Relaxed surfaces of BN2Zr4 (C2/m)

Miller indices refer to the conventional cell with roughly a = 10.9 Å, b = 3.3 Å, c = 5.7 Å, beta = 100.0°. A slab's termination, or an adsorbate's site, needn't be the most stable one. Unless it was free, the lattice is the bulk crystal's, which may come from another functional.

A (31-1) slab (4 B, 8 N and 16 Zr atoms), relaxed in r2SCAN:
28
Lattice="6.5821 0 0 3.2222 6.6809 0 0 0 22.2322" pbc="T T F"
B 3.217 6.67 7.466
Zr 4.92 1.751 7.649
N 6.517 3.303 7.573
N 3.216 3.373 7.59
Zr 1.518 1.788 7.67
Zr 4.81 4.935 7.744
Zr 8.2 4.885 7.739
B 4.883 1.651 9.906
Zr 6.497 3.39 9.927
N 4.83 4.973 9.93
N 8.146 5.011 9.94
Zr 9.747 6.615 9.941
Zr 3.238 3.366 9.968
Zr 6.521 6.567 10.018
Zr 4.795 5.057 12.214
Zr 1.597 1.553 12.305
Zr 4.855 1.577 12.264
B 3.21 3.293 12.327
Zr 8.151 5.01 12.291
N 9.752 6.614 12.292
N 6.486 6.652 12.302
Zr 3.284 0.009 14.488
Zr 6.475 0.058 14.493
N 4.878 1.571 14.643
Zr 3.174 3.193 14.583
Zr 6.576 3.155 14.562
N 1.577 1.641 14.659
B 8.098 4.955 14.766

A (31-1) slab with F added as an adsorbate (4 B, 1 F, 8 N and 16 Zr atoms), relaxed in r2SCAN with the first 14 atoms held:
29
Lattice="6.5821 0 0 3.2222 6.6809 0 0 0 22.2322" pbc="T T F"
B 3.217 6.67 6.216
N 6.517 3.303 6.323
N 3.216 3.373 6.34
Zr 1.518 1.788 6.42
Zr 4.92 1.751 6.399
Zr 4.81 4.935 6.494
Zr 8.2 4.885 6.489
B 4.883 1.651 8.656
Zr 3.238 3.366 8.718
Zr 6.497 3.39 8.677
N 4.83 4.973 8.68
N 8.146 5.011 8.69
Zr 9.747 6.615 8.691
Zr 6.521 6.567 8.768
Zr 4.804 5.039 10.908
Zr 1.595 1.566 11.049
Zr 4.859 1.582 11.008
Zr 8.154 5.007 11.031
N 9.764 6.604 11.04
B 3.225 3.307 11.084
N 6.476 6.648 11.059
Zr 3.319 0.045 13.231
Zr 6.444 0.064 13.227
Zr 6.618 3.126 13.264
Zr 3.155 3.207 13.318
N 1.594 1.622 13.426
N 4.882 1.577 13.41
B 8.093 4.965 13.532
F 4.78 5.09 13.539

A (31-1) slab with F added as an adsorbate (4 B, 1 F, 8 N and 16 Zr atoms), relaxed in r2SCAN with the first 14 atoms held:
29
Lattice="6.5821 0 0 3.2222 6.6809 0 0 0 22.2322" pbc="T T F"
B 3.217 6.67 6.216
N 6.517 3.303 6.323
N 3.216 3.373 6.34
Zr 1.518 1.788 6.42
Zr 4.92 1.751 6.399
Zr 4.81 4.935 6.494
Zr 8.2 4.885 6.489
B 4.883 1.651 8.656
Zr 3.238 3.366 8.718
Zr 6.497 3.39 8.677
N 4.83 4.973 8.68
N 8.146 5.011 8.69
Zr 9.747 6.615 8.691
Zr 6.521 6.567 8.768
Zr 4.798 5.052 10.948
Zr 4.853 1.596 11.018
Zr 8.145 4.986 11.039
N 9.744 6.606 11.039
Zr 1.603 1.557 11.08
B 3.206 3.294 11.112
N 6.492 6.648 11.056
Zr 6.469 0.046 13.213
Zr 6.502 6.673 13.22
N 4.873 1.444 13.277
N 1.561 1.637 13.446
Zr 3.202 3.195 13.425
Zr 6.514 3.176 13.491
B 8.092 4.94 13.524
F 4.888 3.652 14.807
